Relaxed point defects in HgCd2O3 (R-3m)

Each is one defect in a periodic cell, named by the atoms that it adds and removes. Nearby atoms may have rearranged, and its site needn't be the most stable one. Unless it was free, the lattice is the bulk crystal's, which may come from another functional.

Na in place of one Hg atom (Cd18Hg8NaO27, charge +3), loosely relaxed in r2SCAN:
54
Lattice="-5.1296 -8.8848 0 5.1296 -8.8848 0 1.7099 -4.936 8.9424" pbc="T T T"
Hg 0.009 -11.846 0.049
Hg -1.799 -8.87 0.038
Hg -3.446 -6.01 0.044
Hg 3.447 -5.997 0.048
Hg 1.659 -2.899 0.04
Hg 3.459 -11.79 0.092
Hg 1.765 -8.881 0.09
Hg -0.013 -5.932 0.054
Na -0.042 -17.762 1.419
O -1.657 -14.923 2.049
O 1.679 -14.934 2.041
O 0.02 -11.851 2.042
O -3.491 -11.756 2.042
O -1.823 -8.867 2.039
O 3.489 -11.77 2.083
O 1.824 -8.88 2.082
O 0.01 -5.934 2.052
Cd 0.02 -13.827 3.165
Cd 3.409 -13.819 3.156
Cd -1.7 -10.855 3.158
Cd 1.714 -10.862 3.215
Cd 0.001 -7.92 3.161
Cd 1.727 -4.927 3.153
Cd 1.844 -16.717 3.4
Cd 5.13 -11.014 3.405
Cd 3.286 -7.826 3.409
O 1.673 -18.731 4.471
O 0.016 -15.851 4.465
O 1.74 -12.856 4.515
O -1.731 -12.848 4.506
O -0.003 -9.835 4.515
O 3.482 -9.84 4.477
O 3.489 -15.76 4.579
O 1.668 -6.848 4.608
O 0.05 -4.021 4.61
Cd -1.668 -14.81 5.837
Cd -3.402 -11.794 5.843
Cd -0.004 -11.842 5.82
Cd -0.009 -17.771 5.922
Cd 1.71 -14.771 5.916
Cd 3.396 -11.866 5.908
Cd -1.677 -8.892 5.921
Cd 1.67 -8.88 5.907
Cd -0.052 -5.937 5.874
O 1.712 -16.77 6.992
O -0.038 -13.802 6.986
O 3.419 -13.819 7.049
O -1.72 -10.884 6.991
O 1.678 -10.857 6.997
O 5.126 -10.88 6.999
O -0.003 -7.856 7.048
O 3.393 -7.874 6.989
O 1.691 -4.927 6.978
O -3.312 -13.832 8.328

Na in place of one Hg atom (Cd18Hg8NaO27, charge +2, atomic moments summing to 0.8 μB), loosely relaxed in r2SCAN:
54
Lattice="-5.1296 -8.8848 0 5.1296 -8.8848 0 1.7099 -4.936 8.9424" pbc="T T T"
Hg -1.674 -14.851 0.046
Hg -3.443 -11.796 0.046
Hg 0.004 -11.846 0.034
Hg -1.717 -8.878 0.015
Hg 1.632 -8.839 0.018
Hg -3.418 -5.931 0.015
Hg -1.709 -3.059 0.015
Hg 0.022 -5.909 0.068
Na 4.192 -9.436 1.133
O -1.668 -14.865 2.043
O 1.714 -14.825 2.013
O -3.454 -11.779 2.043
O 0.021 -11.83 2.029
O 3.543 -11.703 2.006
O -1.725 -8.866 2.013
O 1.892 -8.845 2.01
O 0.023 -5.904 2.066
Cd 1.779 -16.739 3.21
Cd 0.024 -13.801 3.175
Cd 3.42 -13.8 3.168
Cd -1.685 -10.844 3.173
Cd 1.726 -10.849 3.184
Cd 0.018 -7.904 3.168
Cd 1.743 -4.917 3.179
Cd 5.193 -10.994 3.403
Cd 3.338 -7.774 3.401
O 1.695 -18.711 4.441
O 0.033 -15.83 4.444
O 3.503 -9.825 4.436
O 3.43 -15.788 4.497
O 1.763 -12.81 4.486
O 0.045 -9.839 4.484
O -1.729 -12.846 4.556
O 1.695 -6.819 4.647
O 0.076 -4.008 4.65
Cd 1.7 -14.812 5.822
Cd 0.036 -11.828 5.825
Cd -1.718 -8.896 5.819
Cd -0.075 -5.971 5.844
Cd 0.013 -17.763 5.887
Cd -1.703 -14.762 5.896
Cd -3.373 -11.868 5.898
Cd 3.415 -11.851 5.876
Cd 1.706 -8.893 5.871
O 1.719 -16.783 6.985
O 0.001 -13.813 6.961
O 3.39 -13.835 6.984
O -1.699 -10.868 6.96
O 1.733 -10.85 7.016
O 5.164 -10.895 6.994
O -0.025 -7.928 6.98
O 3.406 -7.856 6.994
O 1.702 -4.953 7.7
O -2.777 -13.437 8.817

Na in place of one Hg atom (Cd50Hg24NaO75, charge -1), relaxed in r2SCAN:
150
Lattice="-8.5494 -4.936 8.9424 0 9.872 8.9424 -8.5494 4.936 -8.9424" pbc="T T T"
O -8.548 4.936 -6.864
O -10.295 3.928 -4.423
O -6.805 3.929 -4.42
O -8.549 6.95 -4.42
Cd -13.683 1.971 -3.153
Cd -10.259 1.975 -3.15
Cd -6.839 1.975 -3.15
Cd -3.413 1.972 -3.157
Cd -8.55 4.935 -3.167
Cd -8.547 10.865 -3.156
Cd -11.968 4.934 -3.15
Cd -5.129 4.934 -3.148
Cd -10.257 7.897 -3.15
Cd -6.84 7.897 -3.148
O -11.976 2.956 -1.977
O -8.549 2.962 -1.978
O -5.119 2.954 -1.978
O -10.257 5.921 -1.978
O -6.841 5.921 -1.978
O -8.549 8.895 -1.979
Hg -13.67 0 0.003
Hg -10.252 -0.001 0.002
Hg -6.845 0 -0.001
Na -0.009 0.011 0
Hg -15.383 2.969 0.003
Hg -11.972 2.959 0.008
Hg -8.549 2.964 0.007
Hg -5.126 2.957 0.007
Hg -1.713 2.967 0
Hg -10.256 5.921 0.007
Hg -6.843 5.921 0.007
Hg -3.422 5.927 0
Hg -8.55 8.889 0.006
Hg -5.127 8.881 0
Hg -6.837 11.843 0
O -13.661 -0.004 1.989
O -10.256 0.003 1.99
O -6.842 0.003 1.987
O -3.438 -0.004 1.982
O -15.384 2.98 1.989
O -11.966 2.963 1.996
O -8.55 2.96 1.995
O -5.134 2.963 1.995
O -1.715 2.979 1.986
O -13.675 5.925 1.99
O -10.261 5.924 1.995
O -6.838 5.924 1.995
O -3.423 5.924 1.989
O -11.968 8.882 1.987
O -8.55 8.882 1.994
O -5.131 8.882 1.989
O -10.272 11.835 1.983
O -6.828 11.834 1.986
Cd -15.429 0.964 3.126
Cd -1.671 0.963 3.123
Cd -8.55 12.879 3.122
Cd -11.975 0.986 3.156
Cd -8.548 0.981 3.158
Cd -5.122 0.985 3.153
Cd -13.683 3.944 3.156
Cd -10.26 3.948 3.153
Cd -6.839 3.948 3.153
Cd -3.415 3.942 3.154
Cd -11.974 6.914 3.158
Cd -8.55 6.911 3.152
Cd -5.124 6.913 3.157
Cd -10.257 9.88 3.152
Cd -6.843 9.879 3.153
O -11.965 -0.982 4.472
O -8.547 -0.996 4.479
O -5.132 -0.982 4.471
O -13.685 1.971 4.468
O -10.258 1.975 4.472
O -6.839 1.975 4.471
O -3.412 1.969 4.464
O -15.383 4.936 4.473
O -11.968 4.936 4.472
O -8.549 4.936 4.471
O -5.13 4.935 4.471
O -1.715 4.935 4.47
O -13.685 7.903 4.478
O -10.258 7.897 4.471
O -6.84 7.897 4.471
O -3.413 7.901 4.475
O -11.966 10.854 4.471
O -8.551 10.868 4.464
O -5.133 10.854 4.47
Cd -8.547 -3.008 5.82
Cd -10.255 -0.007 5.789
Cd -6.84 -0.008 5.79
Cd -11.973 2.959 5.786
Cd -8.548 2.961 5.79
Cd -5.124 2.957 5.785
Cd -13.682 5.929 5.789
Cd -10.259 5.924 5.79
Cd -6.838 5.923 5.789
Cd -3.414 5.928 5.787
Cd -15.427 8.908 5.821
Cd -11.976 8.887 5.79
Cd -8.55 8.891 5.785
Cd -5.123 8.886 5.786
Cd -1.669 8.907 5.817
O -8.547 0.99 6.948
O -10.259 3.947 6.947
O -6.837 3.947 6.947
O -11.964 6.909 6.948
O -8.548 6.912 6.947
O -5.131 6.908 6.947
O -10.27 -1.962 6.956
O -6.825 -1.962 6.96
O -11.967 0.99 6.954
O -5.129 0.99 6.955
O -13.674 3.948 6.954
O -3.423 3.947 6.953
O -15.382 6.893 6.956
O -1.714 6.892 6.953
O -13.66 9.876 6.96
O -10.255 9.869 6.955
O -6.842 9.868 6.953
O -3.437 9.875 6.953
Hg -8.547 0.983 8.936
Hg -5.126 0.993 8.944
Hg -3.422 3.943 8.941
Hg -10.255 3.951 8.936
Hg -6.841 3.951 8.936
Hg -11.972 6.915 8.936
Hg -8.548 6.907 8.936
Hg -5.126 6.913 8.934
Hg -1.714 6.903 8.939
Hg -3.429 9.871 8.94
O -8.548 0.977 10.921
O -10.256 3.951 10.921
O -6.84 3.951 10.921
O -11.978 6.918 10.921
O -8.549 6.91 10.921
O -5.122 6.916 10.919
Cd -8.55 -0.993 12.099
Cd -10.257 1.975 12.091
Cd -6.84 1.975 12.093
Cd -11.968 4.937 12.091
Cd -8.548 4.937 12.11
Cd -5.13 4.937 12.093
Cd -13.685 7.9 12.099
Cd -10.259 7.896 12.093
Cd -6.838 7.896 12.093
Cd -3.415 7.901 12.096
O -8.548 2.922 13.363
O -10.293 5.943 13.363
O -6.803 5.944 13.366
O -8.549 4.936 15.807

Na in place of one Hg atom (Cd50Hg24NaO75, charge +1), relaxed in r2SCAN:
150
Lattice="-8.5494 -4.936 8.9424 0 9.872 8.9424 -8.5494 4.936 -8.9424" pbc="T T T"
Na -9.334 4.509 -8.093
O -10.193 3.989 -4.553
O -6.874 3.991 -4.504
O -8.53 6.861 -4.505
Cd -3.423 1.985 -3.154
Cd -8.542 10.851 -3.153
Cd -10.271 1.945 -3.106
Cd -6.819 1.943 -3.104
Cd -13.675 1.977 -3.134
Cd -12.002 4.941 -3.104
Cd -8.531 4.946 -3.105
Cd -5.101 4.948 -3.128
Cd -10.276 7.932 -3.103
Cd -6.815 7.916 -3.129
O -11.949 2.972 -1.991
O -8.547 2.954 -2.002
O -5.139 2.975 -1.983
O -10.265 5.929 -2.003
O -6.819 5.935 -1.984
O -8.542 8.87 -1.983
O -16.342 0.459 -0.331
Hg -13.788 0.009 -0.014
Hg -3.496 0.035 -0.049
Hg -8.555 2.948 -0.007
Hg -1.671 2.887 0.015
Hg -11.987 2.951 0.003
Hg -5.126 2.966 0.007
Hg -10.274 5.925 -0.007
Hg -6.835 5.926 0.007
Hg -8.545 8.886 0.007
Hg -10.262 11.774 -0.047
Hg -6.882 11.915 0.015
O -3.239 0.013 1.936
O -10.158 12.007 1.937
O -13.754 0.004 1.999
O -10.267 -0.018 2.01
O -6.813 -0.016 2.013
O -15.422 2.899 1.997
O -8.555 2.947 1.98
O -5.111 2.936 1.997
O -1.671 2.87 2.012
O -11.988 2.95 1.991
O -13.698 5.927 2.012
O -10.276 5.927 1.98
O -6.854 5.916 1.993
O -3.413 5.913 2.001
O -11.97 8.918 2.012
O -8.565 8.916 1.997
O -5.135 8.896 2
O -6.897 11.925 2.012
Cd -11.975 0.975 3.14
Cd -10.269 3.943 3.147
Cd -3.417 3.95 3.148
Cd -13.691 3.951 3.141
Cd -5.142 6.903 3.143
Cd -6.838 9.873 3.147
Cd -15.328 1.024 3.214
Cd -8.552 0.974 3.16
Cd -5.114 0.971 3.153
Cd -6.849 3.933 3.152
Cd -11.981 6.916 3.16
Cd -8.569 6.911 3.151
Cd -10.266 9.896 3.153
Cd -1.778 1.069 3.336
Cd -8.511 12.737 3.332
O -11.98 -0.988 4.484
O -8.556 -1.004 4.492
O -5.08 -0.969 4.457
O -13.663 1.984 4.501
O -10.262 1.968 4.473
O -6.843 1.965 4.473
O -3.46 1.994 4.517
O -15.395 4.928 4.484
O -11.975 4.937 4.473
O -8.562 4.929 4.468
O -5.145 4.925 4.466
O -1.711 4.906 4.475
O -13.697 7.901 4.491
O -10.27 7.899 4.473
O -6.858 7.89 4.466
O -3.436 7.888 4.477
O -8.554 10.817 4.516
O -11.93 10.893 4.457
O -5.157 10.873 4.474
Cd -10.246 -0.005 5.812
Cd -6.852 0.008 5.806
Cd -11.953 2.97 5.803
Cd -8.564 2.956 5.804
Cd -5.168 2.966 5.817
Cd -13.675 5.937 5.811
Cd -10.271 5.914 5.804
Cd -6.863 5.91 5.796
Cd -3.464 5.905 5.775
Cd -11.97 8.872 5.807
Cd -8.566 8.85 5.817
Cd -5.169 8.856 5.774
Cd -1.726 8.877 5.836
Cd -8.533 -3.008 5.903
Cd -15.42 8.92 5.903
O -6.818 -1.941 6.928
O -1.743 6.868 6.916
O -13.643 9.875 6.93
O -3.477 9.864 6.915
O -10.271 -1.986 6.974
O -11.949 0.993 6.967
O -8.555 0.992 6.984
O -5.148 0.997 6.976
O -10.258 3.95 6.981
O -13.663 3.961 6.966
O -6.864 3.95 6.976
O -3.449 3.951 6.978
O -15.403 6.903 6.974
O -11.968 6.904 6.984
O -8.56 6.89 6.975
O -5.153 6.897 6.965
O -6.853 9.845 6.978
O -10.262 9.852 6.975
Hg -6.884 -2.064 8.927
Hg -11.95 0.98 8.953
Hg -8.546 0.984 8.972
Hg -5.163 0.971 8.965
Hg -10.258 3.949 8.97
Hg -6.856 3.947 8.965
Hg -13.675 3.968 8.953
Hg -3.446 3.957 8.965
Hg -11.97 6.916 8.972
Hg -8.559 6.898 8.965
Hg -5.144 6.903 8.954
Hg -6.848 9.845 8.966
Hg -10.292 9.852 8.963
O -5.118 6.918 10.947
O -8.552 1.002 10.967
O -10.256 3.951 10.963
O -6.846 3.952 10.956
O -11.958 6.902 10.967
O -8.55 6.904 10.956
Cd -8.537 -0.983 12.088
Cd -10.264 1.98 12.119
Cd -6.843 1.992 12.132
Cd -11.967 4.929 12.119
Cd -8.547 4.937 12.127
Cd -5.144 4.937 12.132
Cd -13.67 7.907 12.088
Cd -10.245 7.886 12.131
Cd -6.846 7.885 12.132
Cd -3.412 7.903 12.088
O -6.848 5.919 13.448
O -8.572 3.003 13.506
O -10.237 5.883 13.505
O -8.46 4.985 16.27
